Relaxed structures: Fm-3m LaSe(100) on P-3m1 SrMg2N2(10-11)

8 cells of LaSe(100) on 6 of SrMg2N2(10-11), with [01-1] along [01-1-1]; the film is strained by +3.4% and −0.3% in the plane and −0.4% along its normal. The learned potential PET-MAD placed the film on the substrate, for up to three pairs of terminations. DFT then relaxed up to 6 Å on each side of the interface, with the rest of the substrate held and the rest of the film rigid, and the same atoms of each slab alone.

The interface (32 La, 84 Mg, 84 N, 32 Se and 42 Sr atoms), relaxed in r2SCAN+rVV10:
274
Lattice="-5.404 7.0607 0 -16.212 -7.0607 0 0 0 43.2" pbc="T T F"
Mg -16.216 -4.285 6.528
Mg -12.613 -4.285 6.528
Mg -14.414 2.776 6.528
Mg -10.812 2.776 6.528
Mg -7.209 2.776 6.528
Mg -3.606 2.776 6.528
N -18.016 -3.344 7.035
N -14.413 -3.344 7.035
N -10.81 -3.344 7.035
Sr -19.812 -1.145 6.99
Sr -16.209 -1.145 6.99
Sr -12.607 -1.145 6.99
Sr -9.004 -1.145 6.99
Sr -5.401 -1.145 6.99
N -12.612 3.717 7.035
N -9.009 3.717 7.035
N -5.406 3.717 7.035
Sr -7.202 5.916 6.99
N -16.214 -6.245 7.439
N -18.015 0.815 7.439
N -14.413 0.815 7.439
N -10.81 0.815 7.439
N -7.207 0.815 7.439
N -3.605 0.815 7.439
Mg -14.414 -5.318 8.12
Mg -16.215 1.743 8.12
Mg -12.613 1.743 8.12
Mg -9.01 1.743 8.12
Mg -5.407 1.743 8.12
Mg -1.805 1.743 8.12
Mg -18.014 -2.837 9.114
Mg -14.412 -2.837 9.114
Mg -10.809 -2.837 9.114
Mg -7.206 -2.837 9.114
Mg -9.008 4.224 9.114
Mg -5.405 4.224 9.114
N -19.815 -1.889 9.805
N -16.213 -1.889 9.805
N -12.61 -1.889 9.805
N -9.007 -1.889 9.805
N -5.405 -1.889 9.805
N -7.206 5.171 9.805
Sr -16.212 -6.932 9.995
Sr -18.014 0.129 9.995
Sr -14.411 0.129 9.995
Sr -10.808 0.129 9.995
Sr -7.205 0.129 9.995
Sr -3.603 0.129 9.995
N -14.411 -4.833 10.174
N -16.212 2.227 10.174
N -12.609 2.227 10.174
N -9.007 2.227 10.174
N -5.404 2.227 10.174
N -1.802 2.227 10.174
Mg -16.213 -3.877 10.813
Mg -12.61 -3.877 10.813
Mg -9.008 -3.877 10.813
Mg -10.809 3.183 10.813
Mg -7.206 3.183 10.813
Mg -3.604 3.183 10.813
Mg -19.815 -1.472 11.947
Mg -16.212 -1.472 11.947
Mg -12.609 -1.472 11.947
Mg -9.007 -1.472 11.947
Mg -5.404 -1.472 11.947
Mg -7.205 5.588 11.947
N -18.013 -0.509 12.632
N -14.411 -0.509 12.632
N -10.808 -0.509 12.632
N -7.205 -0.509 12.632
N -3.603 -0.509 12.632
N -5.404 6.552 12.632
Sr -14.411 -5.515 12.778
Sr -16.212 1.546 12.778
Sr -12.609 1.546 12.778
Sr -9.007 1.546 12.778
Sr -5.404 1.546 12.778
Sr -1.801 1.546 12.778
N -16.212 -3.459 12.925
N -12.609 -3.459 12.925
N -9.007 -3.459 12.925
N -10.808 3.601 12.925
N -7.205 3.601 12.925
N -3.603 3.601 12.925
Mg -18.013 -2.496 13.61
Mg -14.411 -2.496 13.61
Mg -10.808 -2.496 13.61
Mg -7.205 -2.497 13.61
Mg -9.007 4.564 13.61
Mg -5.404 4.564 13.61
Mg -18.013 -0.093 14.745
Mg -14.411 -0.093 14.745
Mg -10.808 -0.093 14.745
Mg -7.205 -0.093 14.745
Mg -3.603 -0.093 14.745
Mg -5.404 6.967 14.745
N -14.411 -6.191 15.43
N -16.212 0.87 15.43
N -12.609 0.87 15.43
N -9.007 0.87 15.43
N -5.404 0.87 15.43
N -1.801 0.87 15.43
Sr -16.212 -4.136 15.577
Sr -12.609 -4.136 15.577
Sr -14.411 2.925 15.577
Sr -10.808 2.925 15.577
Sr -7.205 2.925 15.577
Sr -3.603 2.925 15.577
N -18.013 -2.081 15.724
N -14.411 -2.081 15.724
N -10.808 -2.081 15.724
N -7.205 -2.081 15.724
N -9.007 4.98 15.724
N -5.404 4.98 15.724
Mg -19.815 -1.118 16.409
Mg -16.212 -1.118 16.409
Mg -12.609 -1.118 16.409
Mg -9.007 -1.118 16.409
Mg -5.404 -1.118 16.409
Mg -7.205 5.943 16.409
Mg -14.411 -5.776 17.544
Mg -16.212 1.285 17.544
Mg -12.609 1.285 17.544
Mg -9.007 1.285 17.544
Mg -5.404 1.285 17.544
Mg -1.801 1.285 17.544
N -16.212 -4.812 18.229
N -12.609 -4.812 18.229
N -14.411 2.248 18.229
N -10.808 2.248 18.229
N -7.205 2.248 18.229
N -3.603 2.248 18.229
Sr -18.013 -2.757 18.376
Sr -14.411 -2.757 18.376
Sr -10.808 -2.757 18.376
Sr -7.205 -2.757 18.376
Sr -9.007 4.303 18.376
Sr -5.404 4.303 18.376
N -19.815 -0.702 18.523
N -16.212 -0.702 18.523
N -12.609 -0.702 18.523
N -9.007 -0.702 18.523
N -5.404 -0.702 18.523
N -1.801 -0.702 18.523
Mg -16.212 -6.8 19.208
Mg -18.013 0.261 19.208
Mg -14.411 0.261 19.208
Mg -10.808 0.261 19.208
Mg -7.205 0.261 19.208
Mg -3.603 0.261 19.208
Mg -16.213 -4.392 20.336
Mg -12.607 -4.406 20.348
Mg -14.454 2.68 20.344
Mg -10.775 2.69 20.33
Mg -7.202 2.674 20.333
Mg -3.593 2.665 20.37
N -8.994 3.638 20.892
N -18.013 -3.438 20.985
N -14.415 -3.449 20.96
N -10.8 -3.425 20.99
N -12.623 3.575 21.088
N -5.404 3.581 21.094
Sr -19.809 -1.362 21.207
Sr -12.608 -1.398 21.172
Sr -8.98 -1.358 21.21
Sr -16.237 -1.342 21.16
Sr -5.435 -1.339 21.181
Sr -7.176 5.726 21.165
N -16.213 -6.418 21.339
N -18.015 0.669 21.333
N -10.816 0.667 21.346
N -7.194 0.666 21.331
N -14.399 0.666 21.359
N -3.614 0.679 21.391
Mg -12.61 1.594 21.833
Mg -14.418 -5.466 22.017
Mg -8.993 1.587 21.992
Mg -5.428 1.608 22.002
Mg -1.779 1.618 22.043
Mg -16.212 1.587 22.056
Mg -8.994 4.089 22.893
Mg -14.466 -2.991 23.004
Mg -10.764 -2.959 23.049
Mg -17.995 -2.998 23.06
Mg -7.196 -2.984 23.239
Mg -5.411 4.097 23.186
N -5.335 -1.989 23.646
N -12.623 -2.094 23.664
N -16.207 -1.979 23.677
N -7.25 5.042 23.697
N -19.786 -2.103 23.804
N -9.037 -1.964 23.813
N -9.015 2.154 23.939
N -14.465 -4.935 24.068
N -16.161 2.098 24.079
N -1.74 2.137 24.083
Sr -14.406 -0.17 24.18
Sr -3.573 -0.103 24.155
Sr -10.825 -0.004 24.205
Sr -5.412 7.021 24.179
Sr -18.035 -0.136 24.264
Sr -7.199 -0.088 24.272
Mg -12.61 -4.108 24.424
N -5.516 2.142 24.639
Mg -16.191 -3.887 24.735
Mg -7.393 3.161 24.684
Mg -10.548 3.254 24.717
Mg -3.53 2.997 24.753
Mg -9.158 -3.871 24.902
N -12.506 2.504 24.881
La -5.811 1.973 27.197
La -12.261 2.65 27.231
Se -12.481 -0.366 27.331
Se -9.049 2.334 27.344
Se -15.874 -2.918 27.377
Se -6.352 -1.161 27.359
Se -18.527 0.627 27.394
Se -2.901 1.462 27.392
Se -5.664 5.085 27.372
Se -9.835 -3.819 27.502
La -18.889 -2.425 27.625
La -8.673 5.398 27.608
La -16.126 -5.975 27.711
La -12.879 -3.326 27.679
La -9.386 -0.787 27.658
La -15.553 0.161 27.718
Se -6.027 1.91 30.401
Se -12.1 2.794 30.433
La -9.742 -3.816 30.545
La -15.815 -2.947 30.493
La -6.365 -1.17 30.488
La -12.453 -0.308 30.472
La -18.532 0.583 30.492
La -2.994 1.47 30.484
La -9.061 2.357 30.467
La -5.684 5.006 30.481
Se -8.734 5.439 30.532
Se -16.169 -6.035 30.588
Se -12.775 -3.395 30.574
Se -18.86 -2.51 30.553
Se -9.404 -0.721 30.558
Se -15.486 0.152 30.59
Se -9.742 -3.828 33.516
Se -15.822 -2.946 33.516
Se -6.365 -1.18 33.516
Se -12.444 -0.298 33.516
Se -18.524 0.585 33.516
Se -2.987 1.467 33.516
Se -9.067 2.35 33.516
Se -5.689 4.998 33.516
La -16.158 -6.034 33.552
La -12.781 -3.386 33.552
La -18.86 -2.504 33.552
La -9.403 -0.739 33.552
La -15.483 0.144 33.552
La -6.026 1.909 33.552
La -12.105 2.792 33.552
La -8.728 5.439 33.552
La -9.743 -3.827 36.401
La -15.822 -2.945 36.401
La -6.365 -1.179 36.401
La -12.445 -0.297 36.401
La -18.524 0.586 36.401
La -2.988 1.468 36.401
La -9.067 2.351 36.401
La -5.69 4.999 36.401
Se -16.157 -6.032 36.681
Se -12.78 -3.385 36.681
Se -18.859 -2.502 36.681
Se -9.402 -0.737 36.681
Se -15.482 0.146 36.681
Se -6.025 1.911 36.681
Se -12.104 2.793 36.681
Se -8.727 5.441 36.681

The strained slab of Fm-3m LaSe(100) alone (32 La and 32 Se atoms), relaxed in r2SCAN+rVV10:
64
Lattice="-5.404 7.0607 0 -16.212 -7.0607 0 0 0 22.4" pbc="T T F"
Se -9.734 -3.839 6.518
Se -15.813 -2.956 6.518
Se -6.356 -1.191 6.518
Se -12.436 -0.308 6.518
Se -18.515 0.574 6.518
Se -2.979 1.457 6.518
Se -9.058 2.34 6.518
Se -5.681 4.987 6.518
La -16.151 -6.045 6.819
La -12.773 -3.397 6.819
La -18.853 -2.515 6.819
La -9.396 -0.749 6.819
La -15.475 0.133 6.819
La -6.018 1.898 6.819
La -12.098 2.781 6.819
La -8.72 5.429 6.819
La -9.734 -3.839 9.65
La -15.813 -2.957 9.65
La -6.356 -1.192 9.65
La -12.436 -0.309 9.65
La -18.515 0.573 9.65
La -2.979 1.456 9.65
La -9.058 2.339 9.65
La -5.681 4.986 9.65
Se -16.151 -6.046 9.72
Se -12.773 -3.398 9.72
Se -18.853 -2.516 9.72
Se -9.396 -0.75 9.72
Se -15.475 0.132 9.72
Se -6.018 1.897 9.72
Se -12.098 2.78 9.72
Se -8.72 5.428 9.72
La -16.15 -6.046 12.719
Se -9.734 -3.84 12.684
La -12.773 -3.398 12.719
Se -15.814 -2.958 12.684
La -18.852 -2.516 12.719
Se -6.357 -1.192 12.684
La -9.395 -0.751 12.719
Se -12.436 -0.31 12.684
La -15.475 0.132 12.719
Se -18.516 0.573 12.684
Se -2.979 1.455 12.684
La -6.018 1.897 12.719
Se -9.059 2.338 12.684
La -12.097 2.78 12.719
Se -5.681 4.986 12.684
La -8.72 5.427 12.719
La -9.735 -3.839 15.568
La -15.814 -2.957 15.568
La -6.357 -1.191 15.568
La -12.437 -0.309 15.568
La -18.516 0.574 15.568
La -2.979 1.456 15.568
La -9.059 2.339 15.568
La -5.681 4.987 15.568
Se -16.149 -6.044 15.849
Se -12.772 -3.397 15.849
Se -18.851 -2.514 15.849
Se -9.394 -0.749 15.849
Se -15.474 0.134 15.849
Se -6.017 1.899 15.849
Se -12.096 2.781 15.849
Se -8.719 5.429 15.849
